Relaxed structures: Fm-3m LiCl(100) on C2221 Y3TaO7(010)

4 cells of LiCl(100) on 1 of Y3TaO7(010), with [01-1] along [001]; the film is strained by +3.7% and +3.3% in the plane and −2.0% along its normal. The learned potential PET-MAD placed the film on the substrate, for up to three pairs of terminations. DFT then relaxed up to 6 Å on each side of the interface, with the rest of the substrate held and the rest of the film rigid, and the same atoms of each slab alone.

The interface (32 Cl, 32 Li, 56 O, 8 Ta and 24 Y atoms), relaxed in r2SCAN+rVV10:
152
Lattice="7.4245 0 0 0 7.4513 0 0 0 56" pbc="T T F"
O 1.857 7.445 7.208
Y 1.898 1.614 8.487
Y 1.816 5.825 8.489
O 1.857 3.72 9.235
O 3.884 1.573 9.535
O 7.311 1.581 9.495
O 3.827 5.861 9.5
O 7.254 5.867 9.543
O 1.857 7.448 10.111
Ta 3.769 0.025 10.674
Ta 7.372 7.423 10.674
Y 0.109 3.518 10.757
Y 3.6 3.925 10.762
O 5.569 7.449 11.442
O 5.569 3.727 11.852
O 0.178 1.525 12.048
O 3.42 1.295 12.135
O 1.853 3.727 12.115
O 3.531 5.932 12.052
O 0.297 6.171 12.144
Y 5.521 1.727 13.15
Y 5.618 5.725 13.149
Y 1.804 1.944 13.516
Y 1.91 5.505 13.52
O 5.568 0 14.517
O 1.856 0 14.618
O 7.117 2.353 14.634
O 4.02 5.098 14.634
O 3.9 2.202 14.681
O 7.236 5.249 14.681
O 1.856 3.726 15.265
Y 3.712 0.195 15.969
Ta 0 3.718 15.969
Ta 3.712 3.733 15.969
Y 0 7.256 15.969
O 5.568 3.726 16.674
O 5.568 0 17.32
O 3.524 2.202 17.257
O 0.308 2.353 17.304
O 3.405 5.098 17.304
O 0.188 5.249 17.257
O 1.856 0 17.422
Y 5.622 1.991 18.402
Y 5.515 5.46 18.402
Y 1.91 1.735 18.77
Y 1.802 5.716 18.77
O 5.568 3.726 19.75
O 4.02 1.372 19.867
O 7.236 1.524 19.915
O 1.856 3.726 19.851
O 3.9 5.928 19.915
O 7.117 6.079 19.867
O 1.856 0 20.498
Ta 3.712 0.008 21.202
Y 0 3.531 21.202
Y 3.712 3.921 21.202
Ta 0 7.444 21.202
O 5.568 0 21.907
O 3.405 1.372 22.538
O 0.188 1.524 22.491
O 3.524 5.928 22.491
O 0.308 6.079 22.538
O 5.568 3.726 22.554
O 1.856 3.726 22.655
Y 5.609 5.677 23.604
Y 5.519 1.779 23.655
Y 1.807 2.002 24.033
Y 1.917 5.443 24.017
O 4.017 4.957 24.981
O 5.51 7.425 24.977
O 3.885 2.201 25.119
O 7.231 5.245 25.088
O 7.144 2.277 25.186
O 1.872 7.443 25.276
O 1.84 3.74 25.733
Y 7.291 7.203 26.28
Y 3.82 0.269 26.386
Ta 0.035 3.727 26.534
Ta 3.666 3.776 26.485
O 5.553 3.733 27.05
O 3.542 5.351 27.593
O 3.592 2.174 27.679
O 0.1 5.365 27.656
O 5.637 0.085 27.788
O 0.28 2.48 27.918
Y 5.492 5.496 28.704
Y 5.575 2.082 28.769
Li 0.493 3.714 29.701
O 6.021 3.825 29.824
Cl 4.17 5.907 31.138
Cl 0.368 1.691 31.155
Cl 4.17 1.702 31.157
Cl 0.437 5.823 31.159
Li 2.17 0.053 31.371
Li 5.378 3.808 31.5
Li 6.121 0.011 31.659
Li 0.482 2.005 33.714
Li 0.506 5.527 33.695
Cl 2.28 0.052 33.797
Li 4.062 1.899 33.834
Cl 2.308 3.771 33.785
Cl 5.975 3.78 33.765
Cl 5.959 0.046 33.901
Li 4.051 5.65 33.852
Li 2.271 0.047 36.293
Li 5.984 0.047 36.293
Cl 0.415 1.909 36.293
Cl 4.128 1.909 36.293
Li 2.271 3.772 36.293
Li 5.984 3.772 36.293
Cl 0.415 5.635 36.293
Cl 4.128 5.635 36.293
Cl 2.271 0.047 38.783
Cl 5.984 0.047 38.783
Li 0.415 1.909 38.783
Li 4.128 1.909 38.783
Cl 2.271 3.772 38.783
Cl 5.984 3.772 38.783
Li 0.415 5.635 38.783
Li 4.128 5.635 38.783
Li 2.271 0.047 41.273
Li 5.984 0.047 41.273
Cl 0.415 1.909 41.273
Cl 4.128 1.909 41.273
Li 2.271 3.772 41.273
Li 5.984 3.772 41.273
Cl 0.415 5.635 41.273
Cl 4.128 5.635 41.273
Cl 2.271 0.047 43.763
Cl 5.984 0.047 43.763
Li 0.415 1.909 43.763
Li 4.128 1.909 43.763
Cl 2.271 3.772 43.763
Cl 5.984 3.772 43.763
Li 0.415 5.635 43.763
Li 4.128 5.635 43.763
Cl 0.414 1.906 46.226
Cl 4.126 1.906 46.226
Cl 0.414 5.632 46.226
Cl 4.126 5.632 46.226
Li 2.284 0.056 46.288
Li 5.997 0.056 46.288
Li 2.284 3.781 46.288
Li 5.997 3.781 46.288
Li 0.418 1.914 48.613
Li 4.13 1.914 48.613
Li 0.418 5.639 48.613
Li 4.13 5.639 48.613
Cl 2.273 0.043 48.787
Cl 5.986 0.043 48.787
Cl 2.273 3.768 48.787
Cl 5.986 3.768 48.787

The strained slab of Fm-3m LiCl(100) alone (32 Cl and 32 Li atoms), relaxed in r2SCAN+rVV10:
64
Lattice="7.4245 0 0 0 7.4513 0 0 0 30.72" pbc="T T F"
Cl 0.424 1.891 6.601
Cl 4.136 1.891 6.601
Cl 0.424 5.616 6.601
Cl 4.136 5.616 6.601
Li 2.279 0.032 6.775
Li 5.991 0.032 6.775
Li 2.279 3.758 6.775
Li 5.991 3.758 6.775
Li 0.423 1.895 9.101
Li 4.136 1.895 9.101
Li 0.423 5.621 9.101
Li 4.136 5.621 9.101
Cl 2.281 0.03 9.162
Cl 5.993 0.03 9.162
Cl 2.281 3.756 9.162
Cl 5.993 3.756 9.162
Li 2.28 0.032 11.625
Li 5.992 0.032 11.625
Cl 0.424 1.895 11.625
Cl 4.136 1.895 11.625
Li 2.28 3.758 11.625
Li 5.992 3.758 11.625
Cl 0.424 5.621 11.625
Cl 4.136 5.621 11.625
Cl 2.28 0.032 14.115
Cl 5.992 0.032 14.115
Li 0.424 1.895 14.115
Li 4.136 1.895 14.115
Cl 2.28 3.758 14.115
Cl 5.992 3.758 14.115
Li 0.424 5.621 14.115
Li 4.136 5.621 14.115
Li 2.28 0.032 16.605
Li 5.992 0.032 16.605
Cl 0.424 1.895 16.605
Cl 4.136 1.895 16.605
Li 2.28 3.758 16.605
Li 5.992 3.758 16.605
Cl 0.424 5.621 16.605
Cl 4.136 5.621 16.605
Cl 2.28 0.032 19.095
Cl 5.992 0.032 19.095
Li 0.424 1.895 19.095
Li 4.136 1.895 19.095
Cl 2.28 3.758 19.095
Cl 5.992 3.758 19.095
Li 0.424 5.621 19.095
Li 4.136 5.621 19.095
Li 2.293 0.041 21.62
Li 6.005 0.041 21.62
Cl 0.423 1.892 21.558
Cl 4.135 1.892 21.558
Li 2.293 3.767 21.62
Li 6.005 3.767 21.62
Cl 0.423 5.617 21.558
Cl 4.135 5.617 21.558
Li 0.427 1.899 23.945
Li 4.139 1.899 23.945
Li 0.427 5.625 23.945
Li 4.139 5.625 23.945
Cl 2.282 0.028 24.119
Cl 5.994 0.028 24.119
Cl 2.282 3.754 24.119
Cl 5.994 3.754 24.119
